Relaxed structures from a DFT study of gaseous Fe(CO)3(SMe2); name: tricarbonyl(dimethyl sulfide)iron

They can include metastable forms and fragments. An ion may have rearranged or come apart. Learned potentials proposed many of the starting structures.

The neutral form of Fe(CO)3(SMe2) (5 C, 1 Fe, 6 H, 3 O and 1 S atoms, triplet), relaxed in ωB97X-D3(BJ):
16
pbc="F F F"
Fe 0.852 0.902 -0.285
C 0.575 0.647 -2.084
O 0.426 0.508 -3.213
C 0.734 2.738 -0.225
O 0.679 3.883 -0.219
C 2.682 0.731 -0.246
O 3.825 0.639 -0.253
C -0.078 -2.059 0.725
S -0.357 -0.358 1.237
C -2.073 -0.151 0.739
H 0.977 -2.287 0.927
H -0.716 -2.737 1.31
H -0.273 -2.178 -0.349
H -2.346 0.892 0.948
H -2.718 -0.822 1.325
H -2.19 -0.347 -0.336

The cation of Fe(CO)3(SMe2) (5 C, 1 Fe, 6 H, 3 O and 1 S atoms, charge +1, doublet), relaxed in ωB97X-D3(BJ):
16
pbc="F F F"
Fe 0.878 0.916 -0.707
C 1.786 1.862 -2.018
O 2.338 2.438 -2.819
C -0.528 2.161 -0.81
O -1.361 2.918 -0.89
C 2.301 -0.318 -0.639
O 3.166 -1.041 -0.614
C 0.059 -1.933 0.916
S -0.143 -0.15 1.033
C -1.934 -0.019 0.949
H 1.123 -2.167 1.051
H -0.506 -2.393 1.737
H -0.297 -2.314 -0.051
H -2.207 1.032 1.105
H -2.356 -0.613 1.771
H -2.319 -0.378 -0.014

The anion of Fe(CO)3(SMe2) (5 C, 1 Fe, 6 H, 3 O and 1 S atoms, charge -1, doublet), relaxed in ωB97X-D3(BJ):
16
pbc="F F F"
Fe 1.01 1.02 -0.151
C 0.552 0.578 -1.802
O 0.208 0.243 -2.869
C 0.604 2.736 -0.155
O 0.368 3.88 -0.242
C 2.731 0.63 -0.184
O 3.876 0.406 -0.29
C -0.07 -1.999 0.631
S -0.248 -0.266 1.089
C -1.989 -0.092 0.661
H 0.971 -2.275 0.846
H -0.757 -2.644 1.204
H -0.245 -2.117 -0.449
H -2.267 0.943 0.897
H -2.62 -0.793 1.234
H -2.123 -0.251 -0.42

The neutral form of Fe(CO)2(SMe2) (4 C, 1 Fe, 6 H, 2 O and 1 S atoms, triplet), relaxed in ωB97X-D3(BJ):
14
pbc="F F F"
Fe -0.958 0.936 0.833
C -2.216 1.397 -0.384
O -3.047 1.673 -1.136
C -1.856 1.335 2.352
O -2.489 1.613 3.274
C 0.521 -0.538 -1.742
S 0.979 0.341 -0.242
C 1.819 -0.974 0.654
H 1.424 -0.869 -2.273
H -0.037 0.171 -2.368
H -0.123 -1.397 -1.51
H 2.713 -1.294 0.1
H 1.149 -1.83 0.814
H 2.122 -0.564 1.626

The cation of Fe(CO)2(SMe2) (4 C, 1 Fe, 6 H, 2 O and 1 S atoms, charge +1, quartet), relaxed in ωB97X-D3(BJ):
14
pbc="F F F"
Fe -1.398 0.569 0.56
C -2.673 1.552 -0.609
O -3.369 2.124 -1.285
C -1.525 1.157 2.454
O -1.564 1.5 3.526
C 0.676 -0.629 -1.815
S 0.77 0.286 -0.268
C 1.635 -0.879 0.796
H 1.696 -0.789 -2.19
H 0.127 -0.006 -2.535
H 0.165 -1.592 -1.683
H 2.644 -1.04 0.393
H 1.099 -1.835 0.866
H 1.719 -0.419 1.79

The anion of Fe(CO)2(SMe2) (4 C, 1 Fe, 6 H, 2 O and 1 S atoms, charge -1, doublet), relaxed in ωB97X-D3(BJ):
14
pbc="F F F"
Fe 0.369 -0.274 -1.632
C 1.595 -1.398 -2.193
O 2.394 -2.125 -2.667
C -0.542 0.394 -2.976
O -1.086 0.799 -3.942
C 0.705 -0.534 1.839
S 0.209 0.415 0.372
C -1.292 1.121 1.109
H 1.656 -1.019 1.582
H -0.039 -1.312 2.074
H 0.842 0.12 2.717
H -2.021 0.33 1.349
H -1.725 1.783 0.347
H -1.063 1.698 2.021
